Relaxed structures from a DFT study of the C54 TiSi2(001) / 7.7 C atoms per nm² / bcc Mo(110) junction

They can include metastable forms and reference structures, such as a clean host or a free molecule. Learned potentials proposed many of the starting structures, and made any amorphous part.

The stack (C6Mo53Si40Ti20), relaxed in r2SCAN under constraints:
119
Lattice="8.2254 0 0 0.3278 9.4739 0 0 0 34" pbc="T T F"
Si 0.713 1.214 6.5
Si 3.481 1.155 6.5
Ti 6.21 1.184 6.507
Si 7.676 3.523 6.5
Ti 2.179 3.553 6.507
Si 4.908 3.582 6.5
Si 3.645 5.892 6.5
Ti 6.374 5.921 6.507
Si 0.877 5.951 6.5
Ti 2.343 8.29 6.507
Si 5.072 8.319 6.5
Si 7.84 8.26 6.5
Ti 0 0 8.623
Si 2.729 0.03 8.63
Si 1.466 2.339 8.63
Ti 4.195 2.368 8.623
Si 6.923 2.398 8.63
Ti 0.164 4.737 8.623
Si 5.661 4.707 8.63
Si 2.893 4.767 8.63
Si 1.63 7.076 8.63
Ti 4.359 7.105 8.623
Si 7.087 7.135 8.63
Si 5.824 9.444 8.63
Ti 4.115 0.011 10.798
Si 6.832 0.037 10.792
Si 5.582 2.309 10.775
Ti 8.302 2.349 10.775
Si 2.815 2.414 10.793
Si 1.559 4.706 10.755
Ti 4.281 4.736 10.777
Si 7.007 4.772 10.764
Ti 0.249 7.115 10.757
Si 5.746 7.071 10.782
Si 2.97 7.156 10.76
Si 1.715 9.443 10.788
Si 0.812 3.583 12.844
Ti 2.086 1.202 12.923
Si 3.628 3.522 12.942
Ti 6.272 3.564 12.868
Ti 2.282 5.925 12.873
Si 7.779 5.899 12.866
Si 4.965 5.962 12.916
Si 0.907 8.337 12.892
Si 3.705 8.257 12.901
Ti 6.436 8.271 12.934
Si 4.848 1.239 12.96
Si 7.57 1.156 12.958
Si 7.704 3.556 14.869
Ti 2.195 3.462 15.012
Si 0.956 5.769 14.965
Ti 6.42 5.912 15.001
Ti 2.249 8.313 15.022
Si 0.696 1.304 15.126
Si 7.694 8.212 15.142
Si 4.935 8.368 15.082
Si 3.501 1.124 15.165
Ti 6.243 1.183 15.221
Si 5.074 3.655 15.196
Si 3.624 5.935 15.193
Mo 8.277 6.583 17.095
Mo 2.389 4.707 17.183
Mo 3.329 7.635 17.243
Mo 0.362 9.434 17.168
Mo 2.131 1.403 17.287
Mo 4.699 2.304 17.274
Mo 7.706 3.08 17.268
Mo 5.269 5.387 17.264
Mo 5.976 8.604 17.346
C 6.601 1.242 17.783
C 3.728 0.133 18.093
C 0.541 4.848 18.141
C 1.329 7.801 18.21
C 2.931 3.136 18.288
C 6.486 6.78 18.254
Mo 4.115 4.44 19.48
Mo 7.174 5.232 19.502
Mo 1.865 6.174 19.501
Mo 5.37 0.271 19.628
Mo 0.084 1.119 19.614
Mo 6.24 2.775 19.584
Mo 1.177 3.473 19.561
Mo 4.855 7.111 19.574
Mo 7.827 7.979 19.57
Mo 2.554 8.835 19.601
Mo 3.264 1.759 19.77
Mo 6.899 0.604 21.846
Mo 7.742 3.21 21.816
Mo 2.551 4.057 21.815
Mo 5.556 4.934 21.795
Mo 0.361 5.765 21.767
Mo 3.354 6.627 21.783
Mo 6.375 7.485 21.812
Mo 1.166 8.34 21.833
Mo 1.675 1.458 21.853
Mo 4.731 2.348 21.858
Mo 4.2 9.182 21.866
Mo 5.388 0.175 24.039
Mo 0.183 1.036 24.039
Mo 3.204 1.898 24.039
Mo 6.225 2.759 24.039
Mo 1.02 3.62 24.039
Mo 4.041 4.481 24.039
Mo 7.062 5.343 24.039
Mo 1.858 6.204 24.039
Mo 4.878 7.065 24.039
Mo 7.899 7.926 24.039
Mo 2.695 8.788 24.039
Mo 6.898 0.606 26.256
Mo 1.694 1.467 26.256
Mo 4.715 2.328 26.256
Mo 7.735 3.189 26.256
Mo 2.531 4.051 26.256
Mo 5.552 4.912 26.256
Mo 0.347 5.773 26.256
Mo 3.368 6.635 26.256
Mo 6.389 7.496 26.256
Mo 1.184 8.357 26.256
Mo 4.205 9.218 26.256

The stack (C6Mo53Si40Ti20), relaxed in r2SCAN under constraints:
119
Lattice="8.2254 0 0 0.3278 9.4739 0 0 0 34" pbc="T T F"
Si 0.713 1.214 6.5
Si 3.481 1.155 6.5
Ti 6.21 1.184 6.507
Si 7.676 3.523 6.5
Ti 2.179 3.553 6.507
Si 4.908 3.582 6.5
Si 3.645 5.892 6.5
Ti 6.374 5.921 6.507
Si 0.877 5.951 6.5
Ti 2.343 8.29 6.507
Si 5.072 8.319 6.5
Si 7.84 8.26 6.5
Ti 0 0 8.623
Si 2.729 0.03 8.63
Si 1.466 2.339 8.63
Ti 4.195 2.368 8.623
Si 6.923 2.398 8.63
Ti 0.164 4.737 8.623
Si 5.661 4.707 8.63
Si 2.893 4.767 8.63
Si 1.63 7.076 8.63
Ti 4.359 7.105 8.623
Si 7.087 7.135 8.63
Si 5.824 9.444 8.63
Ti 4.115 0.013 10.775
Si 6.837 0.045 10.757
Si 5.583 2.324 10.767
Ti 0.081 2.358 10.782
Si 2.809 2.408 10.785
Si 1.563 4.712 10.776
Ti 4.28 4.724 10.781
Si 7.019 4.779 10.772
Si 2.954 7.125 10.78
Si 5.728 7.058 10.771
Ti 8.47 7.114 10.786
Si 1.707 9.422 10.791
Si 3.711 8.264 12.847
Si 7.563 1.116 12.917
Ti 2.107 1.169 12.907
Si 4.848 1.216 12.937
Si 3.587 3.505 12.94
Si 0.824 3.595 12.857
Ti 6.252 3.566 12.869
Si 7.788 5.881 12.895
Si 4.967 5.957 12.919
Ti 6.488 8.276 12.852
Ti 2.258 5.912 12.972
Si 0.915 8.322 12.97
Si 5.06 8.269 14.841
Si 7.662 3.313 14.857
Ti 6.434 5.799 15.038
Si 3.557 1.122 15.092
Si 0.69 1.231 15.091
Ti 2.169 3.513 15.057
Si 4.96 3.656 15.132
Ti 2.388 8.392 15.055
Ti 6.181 1.21 15.21
Si 3.617 6.058 15.193
Si 7.635 8.2 15.182
Si 1.085 6.031 15.282
C 8.198 4.614 16.06
Mo 7.844 0.135 17.22
Mo 2.133 0.994 17.214
Mo 4.183 2.485 17.184
Mo 5.239 8.793 17.231
Mo 4.722 5.291 17.29
Mo 7.67 6.346 17.348
Mo 6.977 3.284 17.399
Mo 2.317 7.237 17.393
Mo 1.536 4.188 17.506
C 5.923 1.3 17.782
C 0.58 2.275 18.093
C 5.782 6.983 18.167
C 0.53 7.892 18.282
C 3.412 8.829 18.268
Mo 3.19 4.748 19.536
Mo 4.125 7.279 19.548
Mo 7.012 8.21 19.525
Mo 4.366 0.575 19.57
Mo 7.403 1.368 19.613
Mo 2.204 2.25 19.637
Mo 5.301 3.054 19.588
Mo 1.77 9.055 19.592
Mo 8.328 3.898 19.68
Mo 6.24 5.506 19.655
Mo 1.028 6.355 19.689
Mo 2.98 0.026 21.83
Mo 5.977 0.878 21.829
Mo 3.807 2.625 21.838
Mo 4.654 5.186 21.825
Mo 7.674 6.069 21.835
Mo 2.485 6.923 21.817
Mo 5.493 7.78 21.821
Mo 0.78 1.735 21.855
Mo 6.834 3.458 21.875
Mo 1.649 4.327 21.862
Mo 8.505 8.64 21.853
Mo 4.487 0.456 24.055
Mo 7.507 1.317 24.055
Mo 2.303 2.178 24.055
Mo 5.324 3.04 24.055
Mo 8.345 3.901 24.055
Mo 3.14 4.762 24.055
Mo 6.161 5.623 24.055
Mo 0.956 6.485 24.055
Mo 3.977 7.346 24.055
Mo 6.998 8.207 24.055
Mo 1.793 9.069 24.055
Mo 2.976 0.025 26.272
Mo 5.997 0.887 26.272
Mo 0.792 1.748 26.272
Mo 3.813 2.609 26.272
Mo 6.834 3.47 26.272
Mo 1.63 4.332 26.272
Mo 4.65 5.193 26.272
Mo 7.671 6.054 26.272
Mo 2.467 6.915 26.272
Mo 5.488 7.777 26.272
Mo 8.508 8.638 26.272

The stack (C6Mo54Si40Ti20), relaxed in r2SCAN under constraints:
120
Lattice="8.2254 0 0 0.3278 9.4739 0 0 0 34" pbc="T T F"
Si 0.713 1.214 6.5
Si 3.481 1.155 6.5
Ti 6.21 1.184 6.507
Si 7.676 3.523 6.5
Ti 2.179 3.553 6.507
Si 4.908 3.582 6.5
Si 3.645 5.892 6.5
Ti 6.374 5.921 6.507
Si 0.877 5.951 6.5
Ti 2.343 8.29 6.507
Si 5.072 8.319 6.5
Si 7.84 8.26 6.5
Ti 0 0 8.623
Si 2.729 0.03 8.63
Si 1.466 2.339 8.63
Ti 4.195 2.368 8.623
Si 6.923 2.398 8.63
Ti 0.164 4.737 8.623
Si 5.661 4.707 8.63
Si 2.893 4.767 8.63
Si 1.63 7.076 8.63
Ti 4.359 7.105 8.623
Si 7.087 7.135 8.63
Si 5.824 9.444 8.63
Si 2.971 7.147 10.739
Ti 4.128 0.022 10.788
Si 6.846 0.073 10.769
Si 5.588 2.334 10.8
Si 2.8 2.409 10.812
Ti 8.306 2.37 10.82
Si 1.544 4.668 10.76
Ti 4.258 4.718 10.773
Si 6.995 4.757 10.772
Ti 0.246 7.114 10.767
Si 5.737 7.055 10.753
Si 1.73 9.465 10.791
Ti 2.217 5.936 12.833
Si 4.931 5.93 12.846
Si 7.787 5.862 12.844
Ti 6.486 8.283 12.836
Ti 6.285 3.569 12.944
Si 3.711 8.266 12.854
Si 0.91 8.365 12.891
Ti 2.097 1.192 12.981
Si 7.559 1.167 13.01
Si 4.851 1.253 12.972
Si 3.569 3.513 12.973
Si 0.813 3.589 12.985
Si 5.105 8.392 14.839
Ti 6.33 5.933 14.899
Si 3.361 5.99 14.967
Ti 2.346 8.4 14.98
Si 7.705 3.6 15.127
Si 4.936 3.708 15.145
Si 0.857 6.026 15.118
Si 7.821 8.213 15.083
Si 0.644 1.127 15.183
Si 3.532 1.084 15.177
Ti 2.198 3.476 15.233
Ti 6.183 1.245 15.317
C 5.388 7.148 16.212
Mo 4.311 5.447 17.098
Mo 4.321 2.425 17.199
Mo 2.059 7.252 17.197
Mo 0.115 2.447 17.324
Mo 4.829 8.84 17.301
Mo 2.14 0.796 17.427
Mo 6.49 4.159 17.352
Mo 1.08 4.911 17.42
Mo 7.101 6.766 17.358
Mo 7.936 9.323 17.375
C 2.189 3.008 17.461
C 5.801 0.983 17.821
C 3.015 3.986 18.192
C 3.781 6.985 18.362
C 1.456 8.71 18.436
Mo 6.751 2.125 19.519
Mo 4.651 3.888 19.643
Mo 2.544 5.664 19.619
Mo 5.486 6.513 19.563
Mo 0.309 7.355 19.628
Mo 6.336 9.011 19.631
Mo 3.861 1.29 19.711
Mo 1.668 3.03 19.676
Mo 7.71 4.729 19.651
Mo 3.19 8.382 19.701
Mo 0.694 0.636 19.855
Mo 7.483 0.046 21.918
Mo 2.314 0.932 21.932
Mo 5.334 1.775 21.875
Mo 0.103 2.669 21.919
Mo 3.146 3.505 21.89
Mo 6.178 4.354 21.853
Mo 0.974 5.208 21.856
Mo 3.987 6.087 21.872
Mo 7.005 6.923 21.868
Mo 1.78 7.785 21.899
Mo 4.815 8.638 21.876
Mo 0.791 0.481 24.105
Mo 3.812 1.342 24.105
Mo 6.833 2.203 24.105
Mo 1.628 3.065 24.105
Mo 4.649 3.926 24.105
Mo 7.67 4.787 24.105
Mo 2.466 5.648 24.105
Mo 5.486 6.51 24.105
Mo 0.282 7.371 24.105
Mo 3.303 8.232 24.105
Mo 6.324 9.093 24.105
Mo 7.506 0.05 26.321
Mo 2.302 0.911 26.321
Mo 5.323 1.773 26.321
Mo 0.118 2.634 26.321
Mo 3.139 3.495 26.321
Mo 6.16 4.356 26.321
Mo 0.955 5.218 26.321
Mo 3.976 6.079 26.321
Mo 6.997 6.94 26.321
Mo 1.792 7.801 26.321
Mo 4.813 8.663 26.321

The stack (C6Mo53Si40Ti20), relaxed in r2SCAN under constraints:
119
Lattice="8.2254 0 0 0.3278 9.4739 0 0 0 34" pbc="T T F"
Si 0.713 1.214 6.5
Si 3.481 1.155 6.5
Ti 6.21 1.184 6.507
Si 7.676 3.523 6.5
Ti 2.179 3.553 6.507
Si 4.908 3.582 6.5
Si 3.645 5.892 6.5
Ti 6.374 5.921 6.507
Si 0.877 5.951 6.5
Ti 2.343 8.29 6.507
Si 5.072 8.319 6.5
Si 7.84 8.26 6.5
Ti 0 0 8.623
Si 2.729 0.03 8.63
Si 1.466 2.339 8.63
Ti 4.195 2.368 8.623
Si 6.923 2.398 8.63
Ti 0.164 4.737 8.623
Si 5.661 4.707 8.63
Si 2.893 4.767 8.63
Si 1.63 7.076 8.63
Ti 4.359 7.105 8.623
Si 7.087 7.135 8.63
Si 5.824 9.444 8.63
Si 2.963 7.13 10.748
Ti 4.126 0.013 10.773
Si 6.851 0.072 10.757
Si 5.594 2.348 10.783
Ti 0.087 2.367 10.798
Si 2.807 2.409 10.793
Si 1.551 4.69 10.782
Ti 4.268 4.727 10.791
Si 7.001 4.762 10.795
Si 5.725 7.04 10.755
Ti 8.462 7.109 10.786
Si 1.712 9.437 10.781
Si 3.709 8.254 12.821
Ti 6.486 8.269 12.813
Ti 2.112 1.17 12.926
Si 4.88 1.23 12.912
Si 0.825 3.576 12.937
Ti 2.233 5.947 12.895
Si 4.951 5.931 12.912
Si 7.767 5.861 12.928
Si 0.907 8.33 12.919
Si 7.594 1.164 12.954
Si 3.555 3.517 12.961
Ti 6.294 3.554 12.953
Si 5.112 8.385 14.798
Ti 2.371 8.344 14.986
Si 0.748 1.096 15.108
Si 3.587 1.074 15.053
Si 4.876 3.57 15.107
Si 7.803 3.734 15.089
Ti 6.249 5.917 15.085
Si 0.856 5.967 15.112
Si 3.462 5.971 15.121
Si 7.679 8.196 15.083
Ti 6.29 1.279 15.221
Ti 2.207 3.423 15.242
Mo 4.659 7.644 17.026
Mo 0.383 2.484 17.176
Mo 2.07 6.937 17.248
Mo 2.372 0.572 17.323
Mo 4.541 2.053 17.293
C 2.431 2.986 17.345
Mo 6.426 3.912 17.291
Mo 3.805 4.708 17.279
C 5.624 5.861 17.271
Mo 7.531 6.622 17.309
Mo 8.183 9.323 17.257
C 6.598 1.614 17.352
C 4.563 9.367 18.193
C 0.886 5.65 18.348
C 1.621 8.57 18.371
Mo 6.894 1.948 19.439
Mo 1.892 2.93 19.408
Mo 5.63 6.232 19.433
Mo 6.306 8.834 19.421
Mo 7.891 4.547 19.538
Mo 2.584 5.469 19.616
Mo 0.411 7.354 19.617
Mo 3.366 8.09 19.553
Mo 4.823 3.722 19.71
Mo 0.858 0.547 19.759
Mo 3.902 1.221 19.797
Mo 5.471 1.594 21.841
Mo 0.231 2.517 21.834
Mo 6.29 4.19 21.802
Mo 1.077 5.068 21.807
Mo 4.095 5.945 21.807
Mo 7.094 6.777 21.776
Mo 1.908 7.653 21.844
Mo 4.946 8.474 21.784
Mo 7.919 9.379 21.811
Mo 2.409 0.768 21.865
Mo 3.258 3.375 21.856
Mo 0.909 0.335 24.036
Mo 3.93 1.196 24.036
Mo 6.951 2.058 24.036
Mo 1.746 2.919 24.036
Mo 4.767 3.78 24.036
Mo 7.788 4.641 24.036
Mo 2.584 5.503 24.036
Mo 5.604 6.364 24.036
Mo 0.4 7.225 24.036
Mo 3.421 8.086 24.036
Mo 6.442 8.948 24.036
Mo 2.42 0.766 26.253
Mo 5.44 1.627 26.253
Mo 0.236 2.488 26.253
Mo 3.257 3.35 26.253
Mo 6.278 4.211 26.253
Mo 1.073 5.072 26.253
Mo 4.094 5.933 26.253
Mo 7.115 6.795 26.253
Mo 1.91 7.656 26.253
Mo 4.931 8.517 26.253
Mo 7.952 9.378 26.253

The stack (C6Mo53Si40Ti20), relaxed in r2SCAN under constraints:
119
Lattice="8.2254 0 0 0.3278 9.4739 0 0 0 34" pbc="T T F"
Si 0.713 1.214 6.5
Si 3.481 1.155 6.5
Ti 6.21 1.184 6.507
Si 7.676 3.523 6.5
Ti 2.179 3.553 6.507
Si 4.908 3.582 6.5
Si 3.645 5.892 6.5
Ti 6.374 5.921 6.507
Si 0.877 5.951 6.5
Ti 2.343 8.29 6.507
Si 5.072 8.319 6.5
Si 7.84 8.26 6.5
Ti 0 0 8.623
Si 2.729 0.03 8.63
Si 1.466 2.339 8.63
Ti 4.195 2.368 8.623
Si 6.923 2.398 8.63
Ti 0.164 4.737 8.623
Si 5.661 4.707 8.63
Si 2.893 4.767 8.63
Si 1.63 7.076 8.63
Ti 4.359 7.105 8.623
Si 7.087 7.135 8.63
Si 5.824 9.444 8.63
Si 5.588 2.35 10.736
Si 6.842 0.033 10.78
Ti 0.092 2.374 10.788
Si 2.817 2.425 10.757
Si 1.549 4.699 10.797
Ti 4.28 4.746 10.775
Si 7.006 4.794 10.764
Si 2.959 7.123 10.784
Si 5.747 7.073 10.789
Ti 8.468 7.104 10.797
Si 1.705 9.411 10.763
Ti 4.429 9.458 10.768
Ti 2.091 1.205 12.831
Si 4.863 1.219 12.809
Ti 6.328 3.539 12.846
Si 7.651 1.134 12.91
Si 3.595 3.53 12.901
Ti 2.237 5.908 12.945
Si 7.743 5.863 12.931
Si 4.982 5.972 12.913
Si 0.954 8.335 12.949
Si 3.685 8.251 12.914
Ti 6.455 8.301 12.921
Si 0.795 3.602 12.974
Si 3.552 1.225 14.819
Ti 6.201 1.076 14.986
Si 5.032 3.443 14.988
Si 3.623 5.827 15.038
Si 4.948 8.464 15.05
Si 0.881 1.189 15.084
Si 7.616 3.397 15.119
Ti 2.317 3.487 15.144
Ti 6.306 6.029 15.13
Si 0.73 5.875 15.165
Ti 2.285 8.183 15.173
Si 7.848 8.197 15.182
Mo 4.658 4.683 17.109
Mo 4.114 7.26 17.1
Mo 0.377 0 17.235
Mo 3.358 0.818 17.245
Mo 6.252 2.324 17.182
Mo 1.009 2.636 17.323
C 3.049 3.183 17.319
Mo 7.568 4.772 17.258
C 6.184 6.381 17.253
C 1.89 7.596 17.333
Mo 6.298 8.592 17.267
Mo 2.059 5.435 17.376
C 4.318 2.698 17.963
C 2.666 8.609 18.09
C 6.813 0.784 18.335
Mo 6.469 6.445 19.327
Mo 4.972 1.267 19.534
Mo 7.926 2.177 19.548
Mo 2.713 3.081 19.487
Mo 1.368 7.371 19.452
Mo 5.692 3.888 19.582
Mo 0.52 4.801 19.594
Mo 4.342 8.281 19.618
Mo 1.859 0.561 19.668
Mo 3.56 5.67 19.659
Mo 7.46 8.888 19.771
Mo 0.371 0.033 21.836
Mo 3.38 0.931 21.795
Mo 6.411 1.752 21.816
Mo 1.196 2.644 21.823
Mo 4.23 3.465 21.788
Mo 7.222 4.345 21.768
Mo 2.023 5.206 21.787
Mo 5.05 6.059 21.792
Mo 8.066 6.882 21.808
Mo 2.84 7.795 21.798
Mo 5.862 8.625 21.831
Mo 1.862 0.463 24.021
Mo 4.883 1.324 24.021
Mo 7.904 2.185 24.021
Mo 2.699 3.047 24.021
Mo 5.72 3.908 24.021
Mo 0.515 4.769 24.021
Mo 3.536 5.63 24.021
Mo 6.557 6.492 24.021
Mo 1.353 7.353 24.021
Mo 4.373 8.214 24.021
Mo 7.394 9.075 24.021
Mo 0.352 0.032 26.238
Mo 3.372 0.893 26.238
Mo 6.393 1.755 26.238
Mo 1.189 2.616 26.238
Mo 4.21 3.477 26.238
Mo 7.23 4.339 26.238
Mo 2.026 5.2 26.238
Mo 5.047 6.061 26.238
Mo 8.068 6.922 26.238
Mo 2.863 7.784 26.238
Mo 5.884 8.645 26.238

The stack (C6Mo55Si40Ti20), relaxed in r2SCAN under constraints:
121
Lattice="8.2254 0 0 0.3278 9.4739 0 0 0 34" pbc="T T F"
Si 0.713 1.214 6.5
Si 3.481 1.155 6.5
Ti 6.21 1.184 6.507
Si 7.676 3.523 6.5
Ti 2.179 3.553 6.507
Si 4.908 3.582 6.5
Si 3.645 5.892 6.5
Ti 6.374 5.921 6.507
Si 0.877 5.951 6.5
Ti 2.343 8.29 6.507
Si 5.072 8.319 6.5
Si 7.84 8.26 6.5
Ti 0 0 8.623
Si 2.729 0.03 8.63
Si 1.466 2.339 8.63
Ti 4.195 2.368 8.623
Si 6.923 2.398 8.63
Ti 0.164 4.737 8.623
Si 5.661 4.707 8.63
Si 2.893 4.767 8.63
Si 1.63 7.076 8.63
Ti 4.359 7.105 8.623
Si 7.087 7.135 8.63
Si 5.824 9.444 8.63
Si 1.727 9.457 10.748
Si 6.848 0.038 10.757
Si 5.59 2.343 10.791
Ti 0.085 2.372 10.764
Si 2.809 2.417 10.771
Si 1.554 4.697 10.769
Ti 4.279 4.747 10.8
Si 6.991 4.766 10.815
Si 5.739 7.028 10.77
Si 2.974 7.144 10.781
Ti 8.458 7.077 10.778
Ti 4.444 9.471 10.778
Si 1.014 8.308 12.811
Ti 6.411 8.3 12.843
Ti 2.111 1.181 12.898
Si 4.806 1.24 12.901
Si 7.618 1.164 12.866
Si 3.566 3.529 12.913
Si 0.773 3.596 12.879
Ti 2.252 5.918 12.898
Si 3.767 8.241 12.916
Ti 6.276 3.543 12.984
Si 4.998 5.948 13.012
Si 7.735 5.891 12.998
Si 7.871 8.25 14.766
Ti 6.316 1.222 14.98
Ti 2.144 3.524 14.992
Ti 2.329 8.27 15.015
Si 0.767 1.055 15.05
Si 7.744 3.485 15.111
Si 0.925 6.033 15.13
Si 3.51 5.961 15.093
Si 5.202 8.476 15.138
Si 3.437 1.14 15.167
Si 4.703 3.381 15.219
Ti 6.34 5.981 15.268
Mo 0.84 4.484 17.098
Mo 7.899 8.666 17.134
Mo 6.216 3.695 17.152
Mo 2.253 0.095 17.278
Mo 5.242 0.955 17.281
Mo 8.277 1.918 17.256
Mo 3.813 4.904 17.32
Mo 3.075 2.515 17.436
Mo 2.051 6.798 17.422
Mo 4.904 7.596 17.449
C 5.688 5.672 17.473
Mo 7.556 6.292 17.876
C 0.533 0.312 18.487
C 6.496 2.186 18.49
C 1.328 3.048 18.523
C 6.153 8.864 18.498
C 3.188 8.125 18.593
Mo 7.036 0.631 19.748
Mo 5.647 5.126 19.716
Mo 4.382 9.395 19.733
Mo 4.823 2.571 19.755
Mo 7.793 3.412 19.753
Mo 2.585 4.197 19.808
Mo 1.79 1.528 19.889
Mo 1.416 8.374 19.88
Mo 0.56 5.902 20.036
Mo 3.542 6.635 19.972
Mo 6.571 7.548 20.063
Mo 3.334 2.022 22.045
Mo 6.347 2.879 22.033
Mo 5.519 0.335 22.068
Mo 0.306 1.164 22.054
Mo 1.159 3.707 22.091
Mo 4.187 4.567 22.092
Mo 7.199 5.42 22.124
Mo 5.024 7.194 22.108
Mo 8.068 8.058 22.137
Mo 2.858 8.909 22.1
Mo 2.015 6.302 22.152
Mo 7.041 0.715 24.31
Mo 1.836 1.576 24.31
Mo 4.857 2.437 24.31
Mo 7.878 3.299 24.31
Mo 2.674 4.16 24.31
Mo 5.694 5.021 24.31
Mo 0.49 5.882 24.31
Mo 3.511 6.744 24.31
Mo 6.532 7.605 24.31
Mo 1.327 8.466 24.31
Mo 4.348 9.328 24.31
Mo 5.531 0.284 26.526
Mo 0.326 1.146 26.526
Mo 3.347 2.007 26.526
Mo 6.368 2.868 26.526
Mo 1.163 3.729 26.526
Mo 4.184 4.591 26.526
Mo 7.205 5.452 26.526
Mo 2 6.313 26.526
Mo 5.021 7.174 26.526
Mo 8.042 8.036 26.526
Mo 2.837 8.897 26.526

The stack (C6Mo52Si40Ti20), relaxed in r2SCAN under constraints:
118
Lattice="8.2254 0 0 0.3278 9.4739 0 0 0 34" pbc="T T F"
Si 0.713 1.214 6.5
Si 3.481 1.155 6.5
Ti 6.21 1.184 6.507
Si 7.676 3.523 6.5
Ti 2.179 3.553 6.507
Si 4.908 3.582 6.5
Si 3.645 5.892 6.5
Ti 6.374 5.921 6.507
Si 0.877 5.951 6.5
Ti 2.343 8.29 6.507
Si 5.072 8.319 6.5
Si 7.84 8.26 6.5
Ti 0 0 8.623
Si 2.729 0.03 8.63
Si 1.466 2.339 8.63
Ti 4.195 2.368 8.623
Si 6.923 2.398 8.63
Ti 0.164 4.737 8.623
Si 5.661 4.707 8.63
Si 2.893 4.767 8.63
Si 1.63 7.076 8.63
Ti 4.359 7.105 8.623
Si 7.087 7.135 8.63
Si 5.824 9.444 8.63
Si 1.551 4.708 10.737
Si 7.003 4.766 10.749
Si 6.848 0.03 10.786
Si 5.576 2.299 10.759
Si 2.81 2.4 10.793
Ti 8.305 2.356 10.759
Ti 4.278 4.74 10.799
Ti 0.249 7.114 10.797
Si 5.749 7.07 10.794
Si 2.982 7.173 10.774
Si 1.717 9.437 10.786
Ti 4.439 9.463 10.803
Si 0.837 3.574 12.809
Ti 6.225 3.558 12.84
Ti 2.299 5.897 12.84
Ti 2.11 1.18 12.931
Si 4.8 1.232 12.936
Si 7.631 1.157 12.893
Si 7.653 5.904 12.893
Ti 6.444 8.313 12.923
Si 3.574 3.5 12.965
Si 4.999 5.976 12.997
Si 3.729 8.215 12.96
Si 0.999 8.319 12.962
Si 7.64 3.509 14.751
Si 0.882 6.075 14.795
Ti 2.083 3.719 15.048
Ti 6.284 1.14 15.051
Si 3.597 5.909 15.051
Si 7.834 8.254 15.08
Si 3.505 1.137 15.181
Si 0.837 1.333 15.151
Si 4.974 3.418 15.197
Si 5.089 8.346 15.182
Ti 6.392 5.797 15.285
Ti 2.337 8.321 15.298
Mo 7.969 3.232 17.097
Mo 0.141 0.066 17.158
C 1.724 4.044 17.212
Mo 3.77 4.442 17.159
Mo 1.049 6.129 17.23
Mo 3.999 7.159 17.223
Mo 5.071 1.622 17.284
Mo 2.24 2.008 17.288
C 7.126 5.599 17.284
Mo 6.635 7.908 17.253
C 2.04 8.038 17.681
C 5.814 5.813 17.855
C 7.136 1.669 18.098
C 5.039 8.985 18.064
Mo 3.326 9.243 19.222
Mo 1.634 4.053 19.354
Mo 7.597 5.681 19.367
Mo 6.074 0.469 19.476
Mo 0.729 1.455 19.487
Mo 3.804 2.353 19.506
Mo 4.667 4.914 19.531
Mo 2.494 6.581 19.493
Mo 0.421 8.209 19.471
Mo 6.77 3.148 19.604
Mo 5.489 7.426 19.628
Mo 4.465 0.136 21.687
Mo 7.513 0.974 21.72
Mo 2.291 1.85 21.656
Mo 5.297 2.699 21.716
Mo 8.33 3.593 21.685
Mo 3.12 4.442 21.727
Mo 6.158 5.293 21.75
Mo 0.951 6.137 21.695
Mo 3.96 7.033 21.719
Mo 7.018 7.857 21.703
Mo 1.802 8.75 21.682
Mo 5.992 0.56 23.92
Mo 0.787 1.421 23.92
Mo 3.808 2.282 23.92
Mo 6.829 3.144 23.92
Mo 1.624 4.005 23.92
Mo 4.645 4.866 23.92
Mo 7.666 5.727 23.92
Mo 2.461 6.589 23.92
Mo 5.482 7.45 23.92
Mo 8.503 8.311 23.92
Mo 3.299 9.172 23.92
Mo 4.481 0.129 26.136
Mo 7.502 0.99 26.136
Mo 2.298 1.852 26.136
Mo 5.318 2.713 26.136
Mo 8.339 3.574 26.136
Mo 3.135 4.436 26.136
Mo 6.156 5.297 26.136
Mo 0.951 6.158 26.136
Mo 3.972 7.019 26.136
Mo 6.993 7.881 26.136
Mo 1.788 8.742 26.136

One of the parted halves (C6Mo54Si7Ti4), relaxed in r2SCAN with the first 22 atoms held:
71
Lattice="8.2254 0 0 0.3278 9.4739 0 0 0 34" pbc="T T F"
Mo 0.723 0.046 24.114
Mo 3.744 0.908 24.114
Mo 6.765 1.769 24.114
Mo 1.56 2.63 24.114
Mo 4.581 3.491 24.114
Mo 7.602 4.353 24.114
Mo 2.398 5.214 24.114
Mo 5.418 6.075 24.114
Mo 8.439 6.936 24.114
Mo 3.235 7.798 24.114
Mo 6.256 8.659 24.114
Mo 2.234 0.477 26.33
Mo 5.254 1.338 26.33
Mo 8.275 2.2 26.33
Mo 3.071 3.061 26.33
Mo 6.092 3.922 26.33
Mo 0.887 4.783 26.33
Mo 3.908 5.645 26.33
Mo 6.929 6.506 26.33
Mo 1.724 7.367 26.33
Mo 4.745 8.228 26.33
Mo 7.766 9.09 26.33
Si 5.317 8.166 14.85
Ti 2.676 8.334 14.829
Si 4.265 3.325 14.983
Si 7.705 7.534 14.993
Si 4.029 0.899 15.176
Ti 5.454 5.604 15.198
Ti 6.553 2.154 15.318
Si 0.33 0.438 15.398
Ti 1.848 2.713 15.45
Si 7.854 4.371 15.518
Si 2.441 5.906 15.482
Mo 6.626 9.3 16.717
Mo 4.171 7.448 17.043
Mo 1.231 7.809 17.05
Mo 2.365 0.534 17.282
Mo 3.611 4.568 17.331
C 5.291 5.727 17.322
Mo 7.121 6.572 17.325
C 6.368 1.822 17.44
Mo 4.373 2.051 17.416
Mo 0.146 2.172 17.4
C 2.162 2.882 17.46
Mo 1.022 4.928 17.51
Mo 6.332 3.958 17.57
C 2.453 6.465 18.113
C 4.586 9.19 18.151
C 7.84 8.413 18.289
Mo 5.402 6.027 19.524
Mo 6.175 8.615 19.522
Mo 0.615 0.062 19.589
Mo 6.704 1.795 19.58
Mo 1.641 2.652 19.552
Mo 3.184 7.875 19.575
Mo 7.664 4.349 19.726
Mo 0.295 6.885 19.683
Mo 3.713 0.957 19.832
Mo 4.593 3.496 19.84
Mo 2.483 5.198 19.855
Mo 6.922 6.536 21.845
Mo 2.199 0.486 21.888
Mo 5.269 1.311 21.921
Mo 8.287 2.189 21.874
Mo 6.107 3.922 21.895
Mo 0.896 4.768 21.924
Mo 3.925 5.679 21.927
Mo 1.721 7.386 21.892
Mo 4.738 8.213 21.88
Mo 7.752 9.089 21.853
Mo 3.064 3.061 21.953
